Relaxed structures: R3m MoS2(0001) on P63mc CdS(0001)A

7 cells of MoS2(0001) on 4 of CdS(0001)A, with [1-540] along [11-20]; the film is strained by −1.3% and −1.3% in the plane and +1.0% along its normal. The learned potential PET-MAD placed the film on the substrate, for up to three pairs of terminations. DFT then relaxed up to 6 Å on each side of the interface, with the rest of the substrate held and the rest of the film rigid, and the same atoms of each slab alone.

The interface (28 Cd, 28 Mo and 84 S atoms), relaxed in r2SCAN+rVV10:
140
Lattice="8.2985 0 0 -4.1492 7.1867 0 0 0 60.48" pbc="T T F"
Cd -0.046 2.396 6.937
S 4.141 4.8 7.884
S 1.917 1.288 8.236
S 6.326 1.283 8.228
S -0.015 4.651 8.229
Cd 4.116 2.537 8.899
Cd 2.183 5.931 8.901
Cd -2.21 5.95 8.909
Cd -0.032 2.422 9.638
S 4.149 2.393 11.51
S -2.072 5.99 11.515
S 2.071 5.99 11.512
S 0.004 2.391 12.01
Cd 2.075 1.198 12.433
Cd 6.224 1.198 12.433
Cd 0 4.791 12.433
Cd 4.149 4.791 12.433
S 2.075 1.198 14.974
S 6.224 1.198 14.974
S 0 4.791 14.974
S 4.149 4.791 14.974
Cd 0 2.396 15.814
Cd 4.149 2.396 15.814
Cd -2.075 5.989 15.814
Cd 2.075 5.989 15.814
S 0 2.396 18.354
S 4.149 2.396 18.354
S -2.075 5.989 18.354
S 2.075 5.989 18.354
Cd 2.075 1.198 19.194
Cd 6.224 1.198 19.194
Cd 0 4.791 19.194
Cd 4.149 4.791 19.194
S 2.075 1.198 21.735
S 6.224 1.198 21.735
S 0 4.791 21.735
S 4.149 4.791 21.735
Cd 0 2.396 22.574
Cd 4.149 2.396 22.574
Cd -2.075 5.989 22.574
Cd 2.075 5.989 22.574
S -0.017 2.415 25.122
S 4.176 2.41 25.126
S -2.086 5.974 25.124
S 2.069 5.99 25.07
Cd 2.076 1.208 25.879
Cd 6.232 1.152 25.992
Cd 0.027 4.824 25.988
Cd 4.099 4.818 25.998
S 6.244 0.996 28.521
S 2.086 1.211 28.46
S 0.171 4.905 28.515
S 3.966 4.899 28.53
Cd -0.112 2.478 28.704
Cd 4.296 2.474 28.683
Cd -2.08 5.857 28.698
S 5.42 0.671 31.821
S 0.088 1.712 31.811
S 3.06 2.737 31.81
S 6.02 3.76 31.805
S 0.692 4.79 31.827
S 3.638 5.819 31.817
S -1.685 6.829 31.814
Mo 3.65 1.022 33.383
Mo 6.607 2.048 33.38
Mo 1.279 3.079 33.384
Mo 4.242 4.108 33.38
Mo -1.089 5.124 33.386
Mo 1.87 6.156 33.396
Mo -3.467 7.18 33.379
S 0.089 1.706 34.944
S 3.058 2.735 34.947
S 6.017 3.758 34.948
S -1.689 6.839 34.947
S 5.422 0.684 34.957
S 0.684 4.783 34.96
S 3.652 5.815 34.955
S 7.206 0.344 38.065
S 1.871 1.371 38.065
S 4.835 2.397 38.065
S -0.5 3.424 38.065
S 2.464 4.451 38.065
S -2.871 5.477 38.065
S 0.093 6.504 38.065
Mo 5.429 0.686 39.63
Mo 0.094 1.713 39.63
Mo 3.058 2.74 39.63
Mo 6.021 3.766 39.63
Mo 0.687 4.793 39.63
Mo 3.65 5.82 39.63
Mo -1.684 6.846 39.63
S 7.207 0.344 41.195
S 1.873 1.371 41.195
S 4.836 2.398 41.195
S -0.498 3.424 41.195
S 2.465 4.451 41.195
S -2.869 5.478 41.195
S 0.094 6.504 41.195
S 0.686 0.002 44.329
S 3.65 1.028 44.329
S 6.613 2.055 44.329
S 1.279 3.082 44.329
S 4.242 4.108 44.329
S -1.092 5.135 44.329
S 1.871 6.162 44.329
Mo 7.207 0.344 45.894
Mo 1.872 1.371 45.894
Mo 4.836 2.398 45.894
Mo -0.499 3.424 45.894
Mo 2.465 4.451 45.894
Mo -2.87 5.478 45.894
Mo 0.094 6.504 45.894
S 0.687 0.002 47.459
S 3.651 1.029 47.459
S 6.614 2.055 47.459
S 1.28 3.082 47.459
S 4.244 4.109 47.459
S -1.091 5.136 47.459
S 1.872 6.162 47.459
S 5.417 0.682 50.495
S 0.083 1.709 50.495
S 3.046 2.735 50.495
S 6.01 3.762 50.495
S 0.675 4.789 50.495
S 3.639 5.815 50.495
S -1.696 6.842 50.495
Mo 3.641 1.023 52.059
Mo 6.605 2.05 52.059
Mo 1.27 3.077 52.059
Mo 4.234 4.103 52.059
Mo -1.101 5.13 52.059
Mo 1.863 6.157 52.059
Mo -3.472 7.183 52.059
S 5.419 0.682 53.624
S 0.085 1.708 53.624
S 3.048 2.735 53.624
S 6.012 3.762 53.624
S 0.677 4.789 53.624
S 3.641 5.815 53.624
S -1.694 6.842 53.624

The strained slab of R3m MoS2(0001) alone (28 Mo and 56 S atoms), relaxed in r2SCAN+rVV10:
84
Lattice="8.2985 0 0 -4.1492 7.1867 0 0 0 35.84" pbc="T T F"
S 5.425 0.688 7.054
S 0.09 1.715 7.054
S 3.054 2.742 7.054
S 6.018 3.769 7.054
S 0.683 4.795 7.054
S 3.647 5.822 7.054
S -1.688 6.848 7.053
Mo 0.681 0.003 8.618
Mo 3.645 1.029 8.618
Mo 6.609 2.056 8.618
Mo 1.274 3.083 8.618
Mo 4.238 4.109 8.618
Mo -1.097 5.136 8.619
Mo 1.867 6.162 8.618
S 5.424 0.688 10.182
S 0.089 1.716 10.182
S 3.053 2.742 10.182
S 6.017 3.768 10.182
S 0.682 4.795 10.182
S 3.646 5.821 10.182
S -1.689 6.848 10.182
S 7.204 0.349 13.227
S 1.869 1.376 13.227
S 4.833 2.403 13.227
S -0.502 3.429 13.227
S 2.462 4.456 13.227
S -2.873 5.483 13.227
S 0.091 6.509 13.227
Mo 5.426 0.692 14.793
Mo 0.092 1.719 14.793
Mo 3.055 2.745 14.793
Mo 6.019 3.772 14.793
Mo 0.684 4.799 14.793
Mo 3.648 5.825 14.793
Mo -1.687 6.852 14.793
S 7.205 0.35 16.358
S 1.87 1.377 16.358
S 4.834 2.403 16.358
S -0.501 3.43 16.358
S 2.463 4.457 16.358
S -2.872 5.483 16.358
S 0.092 6.51 16.358
S 0.684 0.007 19.491
S 3.647 1.034 19.491
S 6.611 2.061 19.491
S 1.276 3.087 19.491
S 4.24 4.114 19.491
S -1.095 5.141 19.491
S 1.869 6.167 19.491
Mo 7.205 0.35 21.057
Mo 1.87 1.376 21.057
Mo 4.834 2.403 21.057
Mo -0.501 3.43 21.057
Mo 2.463 4.456 21.057
Mo -2.872 5.483 21.057
Mo 0.092 6.51 21.057
S 0.685 0.008 22.622
S 3.648 1.034 22.622
S 6.612 2.061 22.622
S 1.278 3.088 22.622
S 4.241 4.114 22.622
S -1.093 5.141 22.622
S 1.87 6.168 22.622
S 5.415 0.688 25.658
S 0.08 1.714 25.658
S 3.044 2.741 25.658
S 6.008 3.768 25.658
S 0.673 4.794 25.658
S 3.637 5.821 25.658
S -1.698 6.848 25.658
Mo 0.675 0.002 27.221
Mo 3.639 1.029 27.221
Mo 6.603 2.055 27.221
Mo 1.268 3.082 27.221
Mo 4.232 4.109 27.221
Mo -1.103 5.135 27.221
Mo 1.861 6.162 27.221
S 5.417 0.687 28.787
S 0.082 1.714 28.787
S 3.046 2.741 28.787
S 6.01 3.767 28.787
S 0.675 4.794 28.787
S 3.639 5.821 28.787
S -1.696 6.847 28.787

The interface (28 Cd, 28 Mo and 84 S atoms), relaxed in r2SCAN+rVV10:
140
Lattice="8.2985 0 0 -4.1492 7.1867 0 0 0 60.48" pbc="T T F"
S 2.058 1.144 7.256
S -0.062 4.819 7.258
S 4.183 4.824 7.26
Cd 0.375 2.621 8.24
Cd 3.745 2.622 8.236
Cd 2.059 5.546 8.235
Cd -2.087 5.992 8.217
S -0.014 2.397 10.73
S 4.146 2.396 10.728
S 2.067 5.999 10.726
S -2.083 5.993 10.781
Cd 2.066 1.191 11.563
Cd 6.214 1.201 11.563
Cd -0.017 4.802 11.563
Cd 4.15 4.799 11.562
S 2.075 1.198 14.104
S 6.224 1.198 14.104
S 0 4.791 14.104
S 4.149 4.791 14.104
Cd 0 2.396 14.944
Cd 4.149 2.396 14.944
Cd -2.075 5.989 14.944
Cd 2.075 5.989 14.944
S 0 2.396 17.484
S 4.149 2.396 17.484
S -2.075 5.989 17.484
S 2.075 5.989 17.484
Cd 2.075 1.198 18.324
Cd 6.224 1.198 18.324
Cd 0 4.791 18.324
Cd 4.149 4.791 18.324
S 2.075 1.198 20.865
S 6.224 1.198 20.865
S 0 4.791 20.865
S 4.149 4.791 20.865
Cd 0 2.396 21.704
Cd 4.149 2.396 21.704
Cd -2.075 5.989 21.704
Cd 2.075 5.989 21.704
S 0 2.396 24.245
S 4.149 2.396 24.245
S -2.075 5.989 24.245
S 2.075 5.989 24.245
Cd 6.223 1.225 24.989
Cd -0.024 4.779 24.995
Cd 4.17 4.78 24.982
Cd 2.07 1.197 25.37
S 6.199 1.177 27.494
S -0.025 4.766 27.505
S 4.14 4.756 27.486
Cd 2.063 5.961 27.7
S 2.048 1.175 28.08
Cd -0.219 2.478 28.673
Cd 4.308 2.471 28.667
Cd -2.099 5.739 28.673
S 6.185 3.556 30.085
S 5.734 0.589 33.119
S 0.398 1.617 33.121
S 3.37 2.637 33.119
S 0.989 4.688 33.122
S 3.962 5.716 33.121
S -1.382 6.74 33.121
S -1.966 3.667 33.168
Mo 7.512 0.243 34.688
Mo 2.179 1.269 34.688
Mo 5.143 2.297 34.701
Mo -0.193 3.323 34.706
Mo 2.772 4.349 34.687
Mo -2.564 5.376 34.705
Mo 0.399 6.403 34.688
S 5.736 0.581 36.259
S 0.402 1.606 36.26
S 3.361 2.639 36.259
S -1.971 3.664 36.279
S 0.998 4.695 36.26
S 3.951 5.719 36.26
S -1.374 6.749 36.26
S 7.503 0.238 39.377
S 2.168 1.265 39.377
S 5.132 2.292 39.377
S -0.203 3.318 39.377
S 2.761 4.345 39.377
S -2.574 5.371 39.377
S 0.39 6.398 39.377
Mo 3.947 0.922 40.942
Mo 6.911 1.949 40.942
Mo 1.576 2.975 40.942
Mo 4.54 4.002 40.942
Mo -0.795 5.029 40.942
Mo 2.169 6.055 40.942
Mo -3.166 7.082 40.942
S 7.503 0.237 42.507
S 2.169 1.264 42.507
S 5.133 2.291 42.507
S -0.202 3.317 42.507
S 2.762 4.344 42.507
S -2.573 5.371 42.507
S 0.39 6.397 42.507
S 5.724 0.58 45.64
S 0.39 1.607 45.64
S 3.353 2.634 45.64
S -1.981 3.66 45.64
S 0.982 4.687 45.64
S 3.946 5.714 45.64
S -1.389 6.74 45.64
Mo 7.503 0.238 47.206
Mo 2.169 1.264 47.206
Mo 5.132 2.291 47.206
Mo -0.202 3.318 47.206
Mo 2.761 4.344 47.206
Mo -2.573 5.371 47.206
Mo 0.39 6.398 47.206
S 5.725 0.58 48.771
S 0.39 1.606 48.771
S 3.354 2.633 48.771
S -1.98 3.66 48.771
S 0.983 4.686 48.771
S 3.947 5.713 48.771
S -1.388 6.74 48.771
S 3.937 0.93 51.807
S 6.901 1.956 51.807
S 1.566 2.983 51.807
S 4.53 4.01 51.807
S -0.805 5.036 51.807
S 2.159 6.063 51.807
S -3.176 7.09 51.807
Mo 5.716 0.585 53.37
Mo 0.381 1.612 53.37
Mo 3.345 2.638 53.37
Mo -1.99 3.665 53.37
Mo 0.974 4.692 53.37
Mo 3.938 5.718 53.37
Mo -1.397 6.745 53.37
S 3.938 0.928 54.936
S 6.902 1.954 54.936
S 1.567 2.981 54.936
S 4.531 4.008 54.936
S -0.804 5.034 54.936
S 2.16 6.061 54.936
S -3.175 7.088 54.936
